Relaxed structures: C2/c LaNbO4(22-1) on I4/mcm TlInSe2(100)

1 cell of LaNbO4(22-1) on 1 of TlInSe2(100), with [1-10] along [001]; the film is strained by +3.7% and −0.3% in the plane and −1.1% along its normal. The learned potential PET-MAD placed the film on the substrate, for up to three pairs of terminations. DFT then relaxed up to 6 Å on each side of the interface, with the rest of the substrate held and the rest of the film rigid, and the same atoms of each slab alone.

The interface (12 In, 12 La, 12 Nb, 48 O, 24 Se and 12 Tl atoms), relaxed in r2SCAN+rVV10:
120
Lattice="6.8662 0 0 0 8.0701 0 0 0 56" pbc="T T F"
Se 6.859 1.442 6.729
Se 3.423 6.632 6.728
In 1.712 0.009 8.027
In 5.144 8.065 8.023
Tl 5.144 4.011 8.212
Tl 1.711 4.059 8.214
Se 3.433 1.412 9.467
Se 6.864 6.66 9.465
Se 0 2.636 10.736
Se 3.433 5.432 10.735
Tl 1.716 0 12.129
Tl 5.15 0 12.129
In 1.716 4.035 12.129
In 5.15 4.035 12.129
Se 3.433 2.634 13.53
Se 0 5.436 13.53
Se 0 1.401 14.762
Se 3.433 6.669 14.762
In 1.716 0 16.163
In 5.15 0 16.163
Tl 1.716 4.035 16.163
Tl 5.15 4.035 16.163
Se 3.433 1.401 17.565
Se 0 6.669 17.565
Se 0 2.634 18.797
Se 3.433 5.436 18.797
Tl 1.716 0 20.199
Tl 5.15 0 20.199
In 1.716 4.035 20.199
In 5.15 4.035 20.199
Se 3.433 2.634 21.6
Se 0 5.436 21.6
Se 0 1.401 22.832
Se 3.433 6.669 22.832
In 1.716 0 24.234
In 5.15 0 24.234
Tl 1.716 4.035 24.234
Tl 5.15 4.035 24.234
Se 6.863 6.668 25.633
Se 3.441 1.363 25.667
Se 0.042 2.594 26.795
Se 3.37 5.56 26.888
In 5.087 3.969 27.994
In 1.661 4.067 28.194
Tl 5.391 8.065 28.303
Tl 2.022 7.896 29.112
Se 3.417 2.647 29.473
Se 6.694 5.319 29.586
O 4.076 7.472 30.669
O 6.011 1.865 31.694
O 1.49 7.946 31.736
O 1.689 3.202 32.206
Nb 0.789 1.536 32.377
La 4.131 3.35 32.424
Nb 3.932 7.506 32.444
La 0.742 5.58 32.517
O 3.11 5.784 32.858
O 5.673 7.077 33.03
O 3.488 1.21 33.129
O 6.098 3.969 33.755
O 0.628 1.196 34.198
O 3.508 3.881 34.778
O 1.147 6.006 34.788
O 3.676 7.369 35.096
Nb 2.907 5.647 35.311
La 6.126 7.695 35.441
La 2.649 1.623 35.501
Nb 5.92 3.683 35.599
O 5.133 1.959 35.92
O 0.798 3.376 36.127
O 5.325 5.428 36.145
O 1.238 0.092 36.848
O 2.684 5.4 37.129
O 5.452 0.05 37.818
O 3.126 2.162 37.827
O 5.667 3.538 38.071
Nb 4.868 1.808 38.35
La 1.277 3.85 38.489
La 4.629 5.858 38.533
Nb 1.04 7.9 38.675
O 0.239 6.175 38.95
O 0.446 1.588 39.199
O 2.783 7.549 39.195
O 3.22 4.308 39.894
O 4.666 1.546 40.175
O 0.567 4.266 40.864
O 5.108 6.378 40.872
O 0.783 7.754 41.116
Nb 6.85 6.024 41.396
La 3.259 8.066 41.535
La 6.611 2.004 41.578
Nb 3.022 4.046 41.72
O 2.221 2.321 41.995
O 4.765 3.695 42.24
O 2.428 5.804 42.244
O 5.202 0.454 42.939
O 6.648 5.762 43.22
O 2.563 0.43 43.913
O 0.221 2.462 43.921
O 2.75 3.887 44.138
Nb 1.958 2.162 44.476
La 5.245 4.248 44.542
La 1.765 6.202 44.627
Nb 4.995 0.217 44.761
O 4.229 6.572 44.938
O 4.391 1.995 45.298
O 6.75 7.899 45.323
O 0.393 4.559 45.859
O 1.801 1.848 46.313
O 4.388 4.608 46.892
O 2.216 6.872 46.928
O 4.813 0.109 47.198
La 0.293 0.179 47.545
La 3.793 2.506 47.576
Nb 3.974 6.426 47.569
Nb 0.22 4.305 47.695
O 6.143 2.67 48.026
O 6.421 6.028 48.171
O 1.868 3.9 48.34
O 3.695 6.454 49.276

The strained slab of C2/c LaNbO4(22-1) alone (12 La, 12 Nb and 48 O atoms), relaxed in r2SCAN+rVV10:
72
Lattice="6.8662 0 0 0 8.0701 0 0 0 32" pbc="T T F"
O 4.181 7.488 6.743
O 6.019 1.929 7.688
O 1.497 7.91 7.85
O 1.742 3.189 7.973
Nb 0.809 1.552 8.326
La 4.125 3.342 8.449
Nb 3.923 7.513 8.445
La 0.755 5.678 8.485
O 3.115 5.749 8.85
O 3.494 1.256 9.136
O 5.688 7.066 9.071
O 6.119 4.007 9.713
O 0.635 1.307 10.163
O 3.524 3.873 10.744
O 1.157 6.024 10.73
O 3.674 7.373 11.09
Nb 2.919 5.652 11.274
La 6.139 7.729 11.401
La 2.66 1.625 11.481
Nb 5.947 3.702 11.557
O 5.157 1.979 11.89
O 0.825 3.418 12.094
O 5.335 5.438 12.104
O 1.251 0.103 12.813
O 2.698 5.411 13.094
O 5.465 0.062 13.783
O 3.14 2.174 13.791
O 5.68 3.549 14.035
Nb 4.882 1.819 14.315
La 1.291 3.861 14.454
La 4.642 5.869 14.497
Nb 1.054 7.912 14.639
O 0.252 6.187 14.915
O 0.46 1.599 15.164
O 2.796 7.561 15.159
O 3.233 4.319 15.858
O 4.679 1.557 16.139
O 0.581 4.278 16.829
O 5.122 6.39 16.837
O 0.796 7.765 17.081
Nb 6.864 6.035 17.36
La 3.272 0.007 17.499
La 6.624 2.015 17.543
Nb 3.035 4.058 17.685
O 2.234 2.333 17.96
O 4.778 3.706 18.205
O 2.441 5.816 18.209
O 5.215 0.465 18.904
O 6.661 5.773 19.185
O 2.576 0.442 19.878
O 0.234 2.474 19.886
O 2.764 3.899 20.103
Nb 1.971 2.173 20.441
La 5.258 4.259 20.507
La 1.779 6.214 20.592
Nb 5.009 0.229 20.726
O 4.242 6.583 20.903
O 4.405 2.006 21.263
O 6.763 7.911 21.288
O 0.407 4.571 21.824
O 1.815 1.86 22.278
O 4.402 4.62 22.856
O 2.229 6.883 22.892
O 4.827 0.12 23.163
La 0.307 0.19 23.51
La 3.807 2.517 23.541
Nb 3.987 6.438 23.534
Nb 0.234 4.317 23.66
O 6.157 2.681 23.99
O 6.435 6.04 24.136
O 1.881 3.912 24.304
O 3.709 6.465 25.241
